Relaxed point defects in Sc2Si2Te3S3 (P1)

Each is one defect in a periodic cell, named by the atoms that it adds and removes. Nearby atoms may have rearranged, and its site needn't be the most stable one. Unless it was free, the lattice is the bulk crystal's, which may come from another functional.

One Sc vacancy (S15Sc9Si10Te15, charge -3), loosely relaxed in r2SCAN+rVV10:
49
Lattice="-6.6831 4.2333 -7.0063 -0.0143 11.3855 -0.0001 9.863 -1.4602 -7.0058" pbc="T T T"
Si 2.871 2.733 -12.967
S 2.008 12.149 -12.604
S 1.809 4.393 -12.263
Te 2.016 8.394 -12.164
Te 7.59 2.256 -9.088
Te 7.597 6.216 -9.059
Te 4.321 7.966 -9.052
Te 1.036 2.281 -9.018
Te 0.983 6.25 -9.025
Te -2.288 7.983 -9.031
Te -2.252 11.948 -9.006
Te 4.34 11.904 -9.025
S -2.457 4.274 -8.574
S 4.163 4.251 -8.564
S 0.855 9.935 -8.581
S 7.492 9.941 -8.563
Si 6.325 4.188 -8.301
Si -0.334 4.256 -8.277
Si 2.988 9.941 -8.285
Si -3.652 9.973 -8.301
Sc 3.247 6.15 -7.052
Sc 6.698 0.514 -6.993
Sc 3.274 2.327 -7.019
Sc -3.551 6.258 -7.002
Sc -0.115 8.033 -7.008
Sc 6.573 8.008 -7.028
Sc -0.063 11.864 -7.035
Sc -3.428 13.733 -7.02
Si 6.424 4.246 -6.036
Si -0.294 4.265 -6.023
Si -3.602 9.876 -6.033
Si 3.018 9.92 -6.028
S -1.253 2.382 -5.552
S 5.356 6.109 -5.584
S -4.559 11.778 -5.554
S 5.374 2.387 -5.549
S -1.287 6.111 -5.541
S 2.035 8.048 -5.549
S 2.065 11.809 -5.536
S -4.451 8.07 -5.419
Te 2.053 4.244 -5.156
Te -1.227 10.005 -5.172
Te 5.343 9.95 -5.163
Te -4.61 4.234 -5.136
Te 1.007 2.091 -1.957
Te 1.041 9.448 -1.97
S 1.019 5.841 -1.827
Si -0.218 11.486 -1.21
Sc 0.019 7.414 -0.09

One Sc vacancy (S15Sc9Si10Te15, charge -2, atomic moments summing to 0.6 μB), relaxed in r2SCAN+rVV10:
49
Lattice="-6.6831 4.2333 -7.0063 -0.0143 11.3855 -0.0001 9.863 -1.4602 -7.0058" pbc="T T T"
Si 2.868 2.716 -12.929
S 2.012 12.129 -12.589
S 1.805 4.378 -12.228
Te 2.062 8.333 -12.243
Te 7.614 2.174 -9.123
Te 7.618 6.2 -9.079
Te 4.327 7.957 -9.053
Te 1.034 2.304 -9.021
Te 0.996 6.256 -9.042
Te -2.319 7.968 -9.037
Te 4.321 11.908 -9.02
Te -2.252 11.964 -9.016
S 4.208 4.212 -8.586
S -2.479 4.306 -8.565
S 0.864 9.941 -8.6
S 7.461 9.923 -8.545
Si 6.363 4.186 -8.288
Si -0.343 4.281 -8.289
Si 2.994 9.927 -8.281
Si -3.646 9.988 -8.322
Sc 3.256 6.134 -7.066
Sc 3.27 2.32 -7.009
Sc -0.107 8.043 -7.021
Sc 6.567 7.977 -7.009
Sc -0.058 11.87 -7.043
Sc -3.414 13.748 -7.018
Sc 6.677 0.467 -6.921
Sc -3.52 6.296 -6.95
Si -3.6 9.901 -6.053
Si 6.44 4.221 -6.026
Si -0.292 4.277 -6.034
Si 3.013 9.911 -6.022
S -1.247 2.393 -5.557
S 5.371 6.077 -5.578
S 2.036 8.034 -5.555
S -4.559 11.799 -5.569
S 5.381 2.374 -5.537
S -1.282 6.126 -5.53
S 2.062 11.798 -5.522
S -4.47 8.095 -5.439
Te 2.056 4.251 -5.159
Te -1.237 10.004 -5.168
Te -4.603 4.25 -5.122
Te 5.331 9.917 -5.133
Te 1.057 9.519 -2.007
Te 0.863 2.18 -1.924
S 1.027 5.877 -1.865
Si -0.268 11.479 -1.179
Sc 0.035 7.441 -0.117

One Si vacancy (S15Sc10Si9Te15, charge +2), loosely relaxed in r2SCAN+rVV10:
49
Lattice="-6.6831 4.2333 -7.0063 -0.0143 11.3855 -0.0001 9.863 -1.4602 -7.0058" pbc="T T T"
Sc 3.299 10.319 -13.777
Si 2.971 2.725 -12.984
S 2.001 4.595 -12.466
S 1.964 12.256 -12.512
Te 1.811 8.254 -12.412
Te 4.331 7.931 -9.16
Te 0.971 2.23 -9.126
Te 0.961 6.2 -9.116
Te -2.271 7.951 -9.062
Te -2.405 11.948 -9.05
Te 4.331 11.994 -9.006
S 0.934 9.906 -8.7
S 7.423 10.136 -8.607
S -2.488 4.149 -8.547
S 4.077 4.148 -8.39
Si -0.314 4.2 -8.306
Si 3.07 9.934 -8.334
Si -3.572 9.908 -8.223
Te 7.575 3.199 -8.032
Sc 6.607 8.07 -7.166
Sc -0.067 11.792 -7.158
Sc -3.289 6.098 -7.062
Sc 3.158 6.19 -7.085
Sc -0.054 8.017 -7.079
Sc 3.024 2.25 -6.961
Sc 6.508 0.507 -6.9
Sc -3.278 13.663 -6.854
Si 5.5 4.062 -6.83
Sc -6.384 7.871 -6.781
Si 3.028 9.903 -6.073
Si -0.24 4.254 -6.04
Si -3.484 9.914 -5.968
S 5.488 5.982 -5.906
S 5.152 2.384 -5.555
S 2.053 8.041 -5.567
S -1.165 2.346 -5.515
S -1.234 6.111 -5.547
S 1.975 11.712 -5.528
S -4.344 7.998 -5.39
S -4.451 11.773 -5.375
Te 5.361 9.883 -5.152
Te -1.143 9.984 -5.194
Te -4.543 4.247 -5.107
Te 2.04 4.308 -5.07
Te -1.634 7.965 -2.06
Te 0.764 9.359 -2.123
Te 1.034 2.034 -2.035
S 0.97 5.647 -1.4
Si -0.334 11.502 -1.233

One Si vacancy (S15Sc10Si9Te15, charge +4), relaxed in r2SCAN+rVV10:
49
Lattice="-6.6831 4.2333 -7.0063 -0.0143 11.3855 -0.0001 9.863 -1.4602 -7.0058" pbc="T T T"
S 1.896 11.168 -12.473
S 2.014 5.755 -12.416
Te 1.906 8.613 -12.156
Te 3.969 12.193 -9.35
Te 6.719 1.71 -9.305
Te 7.617 5.942 -9.172
Te 0.417 6.621 -9.213
Te -2.39 7.617 -9.174
Te 0.976 2.417 -9.117
Te 4.372 7.951 -9.081
Te -2.152 11.905 -9.125
S -2.567 4.21 -8.639
S 3.971 4.317 -8.626
S 0.939 9.99 -8.543
Si 6.105 4.098 -8.412
Si -0.449 4.346 -8.349
Si -3.387 9.939 -8.33
Si 3.102 9.941 -8.277
S 7.971 9.867 -7.633
Sc -3.395 13.639 -7.064
Sc 3.145 2.417 -6.997
Sc 3.293 6.239 -6.987
Sc -6.311 8.194 -7.005
Sc -0.021 11.955 -7.033
Sc -3.388 6.028 -6.914
Sc 6.676 7.759 -6.907
Sc -0.01 8.18 -6.741
Sc 6.851 0.533 -6.574
Si 6.215 4.127 -6.127
Si -0.312 4.333 -6.079
Si -3.435 9.913 -6.052
Si 3.136 10.053 -6.009
S -1.259 2.453 -5.587
Te -5.145 4.165 -5.57
S -4.554 11.706 -5.642
S 5.239 2.325 -5.512
S 5.292 5.977 -5.517
S -1.281 6.174 -5.486
S -4.373 8.053 -5.47
S 2.158 8.141 -5.522
S 2.099 11.875 -5.514
Te 2.009 4.353 -5.179
Te 5.442 9.863 -5.098
Te -1.189 10.123 -5.007
Te 1.103 9.449 -2.104
Te 0.954 2.058 -2.023
S 1.172 5.629 -1.811
Si 0.25 11.37 -0.755
Sc 0.129 7.483 -0.322

One Si vacancy (S15Sc10Si9Te15, charge -2), loosely relaxed in r2SCAN+rVV10:
49
Lattice="-6.6831 4.2333 -7.0063 -0.0143 11.3855 -0.0001 9.863 -1.4602 -7.0058" pbc="T T T"
Sc 3.128 6.588 -13.956
Si 2.962 2.774 -12.984
S 1.988 4.623 -12.468
S 1.978 12.299 -12.489
Te 1.775 8.486 -12.328
Te 4.306 7.958 -9.074
Te 1.037 2.274 -9.001
Te 1.005 6.232 -9.042
Te -2.278 7.952 -9.026
Te -2.301 11.91 -9.012
Te 4.294 11.928 -9.033
Te 7.539 2.453 -8.754
Te 7.526 6.054 -8.768
S -2.43 4.237 -8.552
S 0.866 9.931 -8.556
S 7.484 9.935 -8.581
S 4.339 4.231 -8.324
Si 3.015 9.931 -8.273
Si -0.291 4.252 -8.247
Si -3.618 9.923 -8.249
Si 6.263 4.251 -7.078
Sc 6.555 0.486 -7.02
Sc 3.299 2.353 -6.965
Sc 3.288 6.129 -7.023
Sc 9.809 6.124 -6.974
Sc -3.393 6.162 -7.022
Sc -0.058 8.013 -7.002
Sc 6.529 7.996 -7.014
Sc -0.058 11.85 -7.01
Sc -3.412 13.707 -6.992
Si -0.265 4.249 -5.988
Si -3.585 9.926 -5.991
Si 3.032 9.929 -6.009
S 5.463 2.476 -5.765
S 5.439 5.997 -5.769
S -1.253 2.373 -5.52
S -1.265 6.109 -5.51
S -4.542 8.05 -5.503
S 2.046 8.061 -5.521
S -4.55 11.795 -5.496
S 2.036 11.781 -5.496
Te -4.549 4.259 -5.099
Te 2.05 4.268 -5.077
Te -1.248 9.931 -5.105
Te 5.347 9.95 -5.093
Te 1.045 2.007 -1.99
Te 1.059 9.407 -1.988
S 0.952 5.693 -1.566
Si -0.263 11.394 -1.231

One Si vacancy (S15Sc10Si9Te15, charge +1, atomic moments summing to 0.6 μB), loosely relaxed in r2SCAN+rVV10:
49
Lattice="-6.6831 4.2333 -7.0063 -0.0143 11.3855 -0.0001 9.863 -1.4602 -7.0058" pbc="T T T"
Sc 3.238 6.581 -13.789
Sc 3.276 10.309 -13.643
Si 2.934 2.781 -13.003
S 1.942 4.631 -12.486
S 1.933 12.318 -12.498
Te 2.035 8.425 -11.941
Te 4.285 7.944 -9.189
Te 0.939 2.227 -9.073
Te 0.94 6.176 -9.067
Te 4.271 11.953 -9.063
Te -2.284 7.956 -9.02
Te -2.39 11.953 -8.991
S 7.436 10.1 -8.686
S 0.865 9.908 -8.621
Te 7.529 2.918 -8.523
S 4.063 4.121 -8.475
S -2.521 4.177 -8.498
Si -0.353 4.196 -8.258
Si 3.006 9.933 -8.338
Si -3.583 9.921 -8.177
Sc 6.644 8.073 -7.198
Si 5.712 3.96 -7.12
Sc 3.226 6.128 -7.113
Sc -0.072 11.804 -7.07
Sc 6.526 0.531 -7.036
Sc 3.085 2.256 -6.987
Sc -3.359 6.154 -7.005
Sc -0.053 7.991 -7.027
Sc -3.305 13.681 -6.825
S 5.665 5.886 -6.126
Si 3.042 9.886 -6.078
Si -0.254 4.254 -5.997
Si -3.502 9.902 -5.924
S 5.284 2.418 -5.688
S 2.095 8.006 -5.574
S -1.187 2.357 -5.457
S -1.252 6.106 -5.505
S 2.018 11.712 -5.515
S -4.45 8.022 -5.412
S -4.412 11.792 -5.331
Te 5.384 9.886 -5.208
Te -4.591 4.264 -5.095
Te 2.067 4.286 -5.089
Te -1.156 9.947 -5.143
Te 0.781 9.348 -2.062
Te 1.01 2.091 -1.986
Te -1.599 7.896 -1.984
S 0.967 5.713 -1.376
Si -0.33 11.514 -1.257

One Si vacancy (S15Sc10Si9Te15, charge -1, atomic moments summing to 0.6 μB), loosely relaxed in r2SCAN+rVV10:
49
Lattice="-6.6831 4.2333 -7.0063 -0.0143 11.3855 -0.0001 9.863 -1.4602 -7.0058" pbc="T T T"
Sc 3.176 6.588 -13.936
Sc 3.176 10.355 -13.947
Si 2.952 2.779 -13.018
S 1.973 4.638 -12.515
S 1.967 12.294 -12.524
Te 1.734 8.483 -12.318
Te 4.312 7.935 -9.083
Te 4.294 11.948 -9.053
Te 1.043 2.282 -9.015
Te 1.008 6.219 -9.047
Te -2.272 7.952 -9.031
Te -2.293 11.925 -9.021
Te 7.643 2.56 -8.842
Te 7.556 5.868 -8.784
S -2.452 4.236 -8.563
S 0.888 9.929 -8.579
S 7.47 9.924 -8.611
Si -0.304 4.248 -8.255
Si 3.034 9.931 -8.288
S 4.362 4.234 -8.24
Si -3.587 9.931 -8.243
Sc 6.559 0.524 -7.081
Sc 3.253 2.335 -6.953
Sc 3.245 6.148 -7.003
Sc -3.383 6.16 -7.027
Sc -0.05 8.016 -7.015
Sc 6.532 7.964 -7.045
Sc -0.058 11.843 -7.026
Sc -3.402 13.714 -6.991
Si 6.128 4.284 -6.822
Si -0.281 4.246 -5.995
Si -3.558 9.929 -5.985
Si 3.047 9.933 -6.025
S 5.443 2.443 -5.713
S 5.393 6.062 -5.671
S -1.258 2.365 -5.522
S -1.271 6.113 -5.516
S -4.525 8.056 -5.492
S 2.054 8.071 -5.522
S -4.537 11.79 -5.472
S 2.044 11.778 -5.5
Te -4.572 4.266 -5.107
Te 2.029 4.268 -5.07
Te -1.224 9.923 -5.102
Te 5.379 9.956 -5.15
Te 1.011 2.02 -2.01
Te 1.032 9.38 -1.997
S 0.978 5.698 -1.546
Si -0.275 11.386 -1.264

One Si vacancy (S15Sc10Si9Te15, charge -3, atomic moments summing to 0.6 μB), loosely relaxed in r2SCAN+rVV10:
49
Lattice="-6.6831 4.2333 -7.0063 -0.0143 11.3855 -0.0001 9.863 -1.4602 -7.0058" pbc="T T T"
Sc 3.115 6.601 -13.965
Si 2.961 2.776 -12.989
S 1.991 4.624 -12.468
S 1.985 12.303 -12.484
Te 1.807 8.487 -12.316
Te 4.309 7.956 -9.078
Te 1.029 2.273 -9.002
Te 0.999 6.239 -9.037
Te -2.276 7.952 -9.02
Te -2.297 11.91 -9.013
Te 4.29 11.929 -9.039
Te 7.563 2.423 -8.765
Te 7.548 6.07 -8.765
S 0.874 9.933 -8.554
S 7.485 9.929 -8.583
S -2.427 4.232 -8.548
S 4.317 4.226 -8.317
Si 3.022 9.93 -8.268
Si -0.291 4.253 -8.246
Si -3.619 9.926 -8.245
Si 6.246 4.252 -7.066
Sc 6.551 0.498 -7.031
Sc 3.284 2.349 -6.966
Sc 3.285 6.124 -7.024
Sc 9.804 6.116 -6.975
Sc -3.41 6.161 -7.025
Sc -0.054 8.019 -6.998
Sc 6.527 7.989 -7.01
Sc -0.061 11.855 -7.006
Sc -3.42 13.697 -6.994
Si -0.265 4.25 -5.985
Si -3.585 9.923 -5.986
Si 3.04 9.929 -6.001
S 5.441 2.453 -5.773
S 5.418 6.032 -5.768
S -1.257 2.378 -5.515
S -1.266 6.112 -5.514
S -4.538 8.043 -5.513
S 2.052 8.06 -5.523
S -4.543 11.794 -5.498
S 2.036 11.775 -5.491
Te -4.551 4.256 -5.095
Te 2.048 4.268 -5.07
Te -1.245 9.933 -5.107
Te 5.356 9.957 -5.098
Te 1.056 2.002 -1.989
Te 1.068 9.411 -1.991
S 0.955 5.698 -1.579
Si -0.264 11.392 -1.238

One Te vacancy (S15Sc10Si10Te14, charge +2), loosely relaxed in r2SCAN+rVV10:
49
Lattice="-6.6831 4.2333 -7.0063 -0.0143 11.3855 -0.0001 9.863 -1.4602 -7.0058" pbc="T T T"
Si 3.043 2.74 -12.998
S 2.006 12.271 -12.511
S 2.145 4.646 -12.414
Te 1.969 8.467 -12.14
Te 0.984 6.219 -9.104
Te 7.593 6.219 -9.061
Te -2.372 7.917 -9.103
Te 4.396 8.056 -9.112
Te -2.323 11.904 -9.069
Te 7.524 2.147 -9
Te 1.091 2.208 -9.032
S 0.749 9.922 -8.662
S -2.404 4.197 -8.614
S 4.161 4.155 -8.623
S 7.45 9.96 -8.465
Si -0.272 4.221 -8.29
Si 6.31 4.208 -8.297
Si -3.636 9.917 -8.295
Si 2.639 9.334 -7.965
Sc 3.3 6.18 -7.214
Sc -3.408 6.105 -7.055
Sc -0.221 8.024 -7.114
Sc 6.584 7.991 -6.963
Sc -0.133 11.862 -7.034
Sc -3.388 13.692 -7.025
Sc 3.134 2.552 -6.893
Sc 6.799 0.47 -6.789
Si 6.329 4.235 -6.043
Si -0.298 4.268 -6.034
Si -3.594 9.924 -6.035
Si 3.196 10.32 -6.033
S 2.147 8.261 -5.927
S 5.325 2.333 -5.587
S -1.288 6.125 -5.554
S 5.318 6.093 -5.564
S -1.23 2.372 -5.541
S -4.559 8.044 -5.545
S -4.576 11.782 -5.524
S 2.024 11.969 -5.476
Te -4.505 4.188 -5.088
Te 2.037 4.448 -5.115
Te -1.254 9.944 -5.135
Te 5.41 9.974 -5.047
Te 1.056 1.985 -2.052
Te 1.064 9.411 -2.052
S 0.909 5.703 -1.609
Si -0.245 11.394 -1.248
Sc 0.033 3.823 -0.035
Sc 0.005 7.606 -0.03

One Te vacancy (S15Sc10Si10Te14, charge +4), loosely relaxed in r2SCAN+rVV10:
49
Lattice="-6.6831 4.2333 -7.0063 -0.0143 11.3855 -0.0001 9.863 -1.4602 -7.0058" pbc="T T T"
Sc 3.211 6.691 -13.818
Si 3.075 2.793 -12.991
S 2.006 12.335 -12.556
S 2.174 4.671 -12.351
Te 1.928 8.599 -12.095
Te 4.397 8.111 -9.173
Te 1.048 2.221 -9.078
Te 0.822 6.252 -9.15
Te 7.646 6.275 -9.101
Te -2.779 7.583 -9.147
Te -2.323 11.784 -9.1
Te 7.608 2.11 -8.995
S 4.224 4.138 -8.731
S 0.663 9.844 -8.636
S -2.48 4.197 -8.514
S 7.534 10.021 -8.503
Si 6.376 4.277 -8.353
Si -0.324 4.211 -8.295
Si -3.689 9.843 -8.3
Si 2.601 9.303 -7.978
Sc 3.326 6.168 -7.338
Sc 3.167 2.536 -6.991
Sc -0.14 7.994 -6.991
Sc 6.593 8.034 -7.024
Sc -0.11 11.846 -7.045
Sc -3.361 13.618 -7.005
Sc 6.829 0.468 -6.748
Sc -3.329 6.01 -6.724
Si 6.329 4.272 -6.092
Si 3.203 10.351 -6.078
Si -0.255 4.213 -6.039
S 2.18 8.214 -5.954
Si -3.569 9.875 -6.03
S 5.295 6.126 -5.654
S 5.344 2.366 -5.646
S -1.199 2.333 -5.527
S -4.553 11.736 -5.536
S 2.046 11.993 -5.493
S -1.198 6.09 -5.44
S -4.527 8.008 -5.434
Te 2.103 4.459 -5.226
Te -1.237 9.934 -5.127
Te 5.39 9.955 -5.057
Te -4.513 4.068 -4.988
Te 0.844 2.336 -2.147
Te 1.135 9.474 -2.086
S 0.849 5.712 -1.55
Si -0.169 11.434 -1.26
Sc 0.015 7.679 -0.028

One S vacancy (S14Sc10Si10Te15, charge +2), relaxed in r2SCAN+rVV10:
49
Lattice="-6.6831 4.2333 -7.0063 -0.0143 11.3855 -0.0001 9.863 -1.4602 -7.0058" pbc="T T T"
Si 2.945 2.778 -13.037
S 1.957 4.651 -12.555
S 1.957 12.277 -12.576
Te 1.916 8.485 -12.195
Te 7.719 2.141 -9.189
Te 7.692 6.342 -9.194
Te -2.295 7.937 -9.057
Te -2.326 11.934 -9.062
Te 1.106 2.293 -8.989
Te 1.072 6.218 -8.989
Te 4.279 7.947 -9.02
Te 4.263 11.934 -8.995
S -2.416 4.244 -8.581
S 0.826 9.923 -8.589
S 7.485 9.939 -8.644
Si -3.605 9.929 -8.285
Si -0.29 4.245 -8.244
Si 7.057 4.24 -8.224
Si 2.941 9.933 -8.238
Sc 6.556 0.428 -7.067
Sc 6.544 8.064 -7.059
Sc -0.162 11.833 -7.064
Sc -3.375 6.136 -7.013
Sc -0.171 8.042 -7.014
Sc -3.399 13.737 -6.995
Sc 3.074 6.39 -6.853
Sc 3.077 2.08 -6.81
Si 6.261 4.247 -6.097
Si -0.28 4.241 -5.993
Si -3.624 9.941 -6.026
Si 2.985 9.928 -5.973
S 5.338 2.376 -5.657
S 5.325 6.107 -5.654
S -1.247 2.353 -5.529
S -1.265 6.103 -5.493
S -4.584 8.061 -5.527
S -4.601 11.806 -5.525
S 1.942 8.106 -5.423
S 1.926 11.73 -5.405
Te -4.602 4.264 -5.094
Te 2.087 4.254 -5.143
Te -1.294 9.973 -5.122
Te 5.338 9.951 -5.129
Te 1.119 1.987 -2.042
Te 1.113 9.441 -2.033
S 0.94 5.687 -1.599
Si -0.234 11.404 -1.283
Sc 0.025 7.627 -0.061
Sc 0.03 3.763 -0.029

One S vacancy (S14Sc10Si10Te15, charge +4), relaxed in r2SCAN+rVV10:
49
Lattice="-6.6831 4.2333 -7.0063 -0.0143 11.3855 -0.0001 9.863 -1.4602 -7.0058" pbc="T T T"
Sc 3.31 10.368 -13.741
Si 2.949 2.732 -13.041
S 1.974 4.619 -12.606
S 1.933 12.269 -12.508
Te 1.827 8.375 -12.305
Te 7.777 2.223 -9.168
Te 1.06 2.28 -9.075
Te 7.818 6.516 -9.117
Te -2.328 7.947 -9.078
Te 4.306 7.917 -9.051
Te -2.506 12.042 -9.069
Te 1.04 6.197 -9.04
Te 4.269 11.963 -9.043
S 0.842 9.898 -8.686
S 7.429 9.984 -8.657
S -2.452 4.17 -8.501
Si -0.297 4.215 -8.252
Si -3.62 9.94 -8.278
Si 2.967 9.948 -8.302
Si 7.555 4.29 -7.925
Sc -0.14 11.797 -7.166
Sc 6.541 0.511 -7.1
Sc -0.163 8.028 -7.069
Sc -3.336 6.119 -6.992
Sc 6.502 8.18 -6.975
Sc 3.013 2.105 -6.892
Sc 3.041 6.397 -6.892
Sc -3.26 13.724 -6.788
Si 6.082 4.362 -6.182
Si -0.238 4.265 -5.996
Si -3.603 9.889 -6.019
Si 2.98 9.95 -6.036
S 5.266 2.467 -5.739
S 5.282 6.208 -5.589
S -1.144 2.335 -5.483
S -1.233 6.115 -5.485
S -4.57 8.02 -5.521
S 1.945 8.13 -5.471
S 1.886 11.736 -5.486
S -4.497 11.775 -5.369
Te -1.263 9.971 -5.195
Te -4.609 4.254 -5.078
Te 2.113 4.272 -5.142
Te 5.307 10.078 -5.118
Te 1.204 1.815 -2.098
Te 0.646 9.107 -2.149
S 0.904 5.713 -1.5
Si -0.303 11.376 -1.3
Sc 0.098 3.629 -0.111

One interstitial Sc atom (S15Sc11Si10Te15, charge +3), relaxed in r2SCAN+rVV10:
51
Lattice="-6.6831 4.2333 -7.0063 -0.0143 11.3855 -0.0001 9.863 -1.4602 -7.0058" pbc="T T T"
Si 2.994 2.839 -12.938
S 1.934 12.278 -12.51
S 2.004 4.678 -12.449
Te 2.035 8.545 -12.053
Sc 0.182 11.459 -10.687
Te 1.001 6.245 -9.081
Te 7.676 6.213 -9.074
Te -2.254 7.918 -9.08
Te 4.333 7.914 -9.106
Te 1.087 2.332 -9.005
Te 7.703 2.27 -8.999
Te -2.282 11.921 -9.023
Te 4.389 11.953 -9.04
S -2.47 4.23 -8.619
S 0.939 10.024 -8.65
S 7.534 9.959 -8.609
S 4.227 4.243 -8.538
Si -0.361 4.297 -8.296
Si 6.367 4.252 -8.258
Si -3.577 9.863 -8.287
Si 3.128 9.952 -8.304
Sc 6.557 8.065 -7.201
Sc 3.178 6.145 -7.083
Sc 6.631 0.467 -7.021
Sc 3.342 2.325 -6.958
Sc -3.375 6.15 -7.019
Sc -6.636 8.024 -6.969
Sc -0.121 7.977 -7.003
Sc -3.391 13.763 -6.97
Sc -0.038 11.907 -6.911
Si -0.249 4.245 -6.033
Si 6.42 4.185 -5.993
Si -3.539 9.943 -6.024
Si 3.018 9.886 -6.03
S 2.037 8.031 -5.565
S 5.43 2.337 -5.475
S -1.237 2.385 -5.516
S -1.24 6.106 -5.531
S 5.421 6.108 -5.499
S -4.508 8.071 -5.52
S -4.533 11.805 -5.545
S 2.109 11.777 -5.506
Te 2.078 4.242 -5.133
Te -4.533 4.261 -5.055
Te -1.207 9.948 -5.124
Te 5.385 9.878 -5.148
Te 1.075 1.991 -1.987
Te 1.1 9.413 -2.013
S 0.974 5.672 -1.598
Si -0.21 11.377 -1.201
Sc 0.06 7.557 -0.072

One interstitial Si atom (S15Sc10Si11Te15, charge +2), relaxed in r2SCAN+rVV10:
51
Lattice="-6.6831 4.2333 -7.0063 -0.0143 11.3855 -0.0001 9.863 -1.4602 -7.0058" pbc="T T T"
Sc 3.165 6.581 -13.995
Si 2.968 2.814 -13.014
S 1.982 12.301 -12.571
S 1.979 4.665 -12.501
Te 1.985 8.523 -12.097
Si 0.062 11.385 -10.232
Te 7.619 6.22 -9.062
Te -2.261 7.947 -9.057
Te 4.298 7.942 -9.073
Te 1.044 2.313 -8.983
Te 7.652 2.269 -9.032
Te 0.971 6.225 -9.038
Te -2.324 11.928 -9.012
Te 4.313 11.959 -9.048
S -2.506 4.236 -8.588
S 7.489 9.935 -8.604
S 4.164 4.231 -8.547
S 0.867 10.005 -8.464
Si 6.313 4.24 -8.277
Si -0.399 4.283 -8.255
Si -3.623 9.867 -8.27
Si 3.094 9.961 -8.261
Sc 6.541 8.03 -7.081
Sc 6.594 0.456 -7.037
Sc -3.42 6.175 -7.026
Sc 3.201 6.151 -7.045
Sc 3.306 2.333 -6.937
Sc -0.144 7.962 -6.931
Sc -3.44 13.776 -6.937
Sc -0.066 11.919 -6.815
Si -0.295 4.244 -5.992
Si 6.357 4.216 -6.022
Si 3.013 9.916 -5.991
Si -3.592 9.954 -6.008
S 5.333 6.081 -5.561
S 5.401 2.339 -5.499
S -1.295 2.392 -5.467
S -1.295 6.102 -5.496
S -4.567 8.079 -5.524
S 2.025 8.051 -5.536
S -4.576 11.816 -5.53
S 2.082 11.799 -5.453
Te -4.573 4.298 -5.082
Te 2.036 4.261 -5.118
Te -1.274 9.946 -5.081
Te 5.36 9.933 -5.129
Te 1.051 2.028 -2.022
Te 1.079 9.42 -2.027
S 0.941 5.691 -1.604
Si -0.239 11.409 -1.262
Sc -0.004 7.604 -0.05

One interstitial Si atom (S15Sc10Si11Te15, charge +4), loosely relaxed in r2SCAN+rVV10:
51
Lattice="-6.6831 4.2333 -7.0063 -0.0143 11.3855 -0.0001 9.863 -1.4602 -7.0058" pbc="T T T"
Si 2.976 2.792 -13.007
S 1.985 4.635 -12.511
S 1.989 12.299 -12.535
Te 2.131 8.396 -12.057
Si -0.963 10.023 -9.946
Te -2.461 11.951 -9.272
Te -2.366 7.997 -9.241
Te 0.964 2.261 -9.079
Te 0.902 6.253 -9.072
Te 4.391 7.882 -9.069
Te 4.352 11.976 -9.137
Te 7.62 2.319 -8.987
Te 7.613 6.231 -9.005
S 7.573 9.989 -8.665
S -2.507 4.227 -8.58
S 0.785 9.963 -8.615
S 4.187 4.279 -8.486
Si 3.186 9.946 -8.416
Si -3.805 9.952 -8.353
Si -0.368 4.228 -8.288
Si 6.316 4.293 -8.147
Sc 3.072 6.164 -7.11
Sc 6.667 8.191 -7.122
Sc 6.587 0.459 -7.048
Sc 3.254 2.336 -7.025
Sc -3.424 6.085 -6.954
Sc 9.831 6.144 -7.006
Sc -6.685 7.977 -7.003
Sc -0.139 7.96 -6.923
Sc -0.079 11.98 -6.932
Sc -3.465 13.793 -6.89
Si -3.575 9.947 -6.085
Si 2.964 9.946 -6.131
Si -0.311 4.253 -6.031
Si 6.491 4.027 -5.887
S -4.502 8.057 -5.6
S 2.014 8.072 -5.603
S -4.557 11.795 -5.554
S 2.031 11.804 -5.563
S 5.378 2.24 -5.483
S -1.293 2.385 -5.496
S -1.3 6.119 -5.508
Te 2.024 4.261 -5.167
Te 5.292 9.914 -5.212
Te -1.268 9.977 -5.17
S 5.604 5.916 -5.111
Te -4.563 4.297 -5.029
Te 1.103 2.028 -2.066
Te 1.093 9.376 -2.019
S 0.796 5.687 -1.644
Si -0.158 11.409 -1.258

One interstitial Si atom (S15Sc10Si11Te15, charge -2), loosely relaxed in r2SCAN+rVV10:
51
Lattice="-6.6831 4.2333 -7.0063 -0.0143 11.3855 -0.0001 9.863 -1.4602 -7.0058" pbc="T T T"
S 2.065 5.218 -13.002
Si 2.828 13.9 -12.719
S 1.988 11.913 -12.57
Te 2.024 8.538 -12.192
Si 1.539 3.879 -11.387
Te 7.585 2.292 -9.193
Te 7.582 6.231 -9.069
Te -2.243 11.936 -9.058
Te 0.983 6.182 -9.03
Te -2.275 7.925 -9.043
Te 4.327 7.937 -9.009
Te 4.275 11.862 -9.04
Te 1.02 2.193 -8.888
S -2.436 4.224 -8.596
S 4.15 4.185 -8.585
S 0.854 9.888 -8.577
S 7.483 9.91 -8.545
Si -3.56 9.956 -8.356
Si 6.297 4.221 -8.324
Si -0.323 4.211 -8.236
Si 2.981 9.889 -8.209
Sc 3.225 6.098 -7.051
Sc 6.578 0.476 -7.04
Sc 3.262 2.243 -6.972
Sc -3.437 6.139 -7.039
Sc -0.088 7.985 -6.99
Sc 6.56 8.033 -6.977
Sc -3.394 13.701 -7.032
Sc -0.085 11.767 -6.95
Si 6.369 4.227 -6.057
Si -3.591 9.917 -6.091
Si -0.298 4.209 -5.981
Si 3.008 9.83 -5.937
S 5.348 6.073 -5.561
S -4.617 8.086 -5.644
S -4.564 11.776 -5.592
S -1.259 2.318 -5.521
S 5.38 2.368 -5.531
S -1.292 6.065 -5.505
S 2.002 7.925 -5.533
S 2.044 11.738 -5.519
Te -4.531 4.2 -5.17
Te 2.055 4.197 -5.121
Te -1.298 9.882 -5.091
Te 5.408 9.973 -5.076
Te 1.087 1.893 -2.03
Te 1.056 9.526 -1.975
S 1.032 5.82 -1.839
Si -0.296 11.436 -1.002
Sc 0.016 4.016 -0.324
Sc 0.007 7.564 -0.135
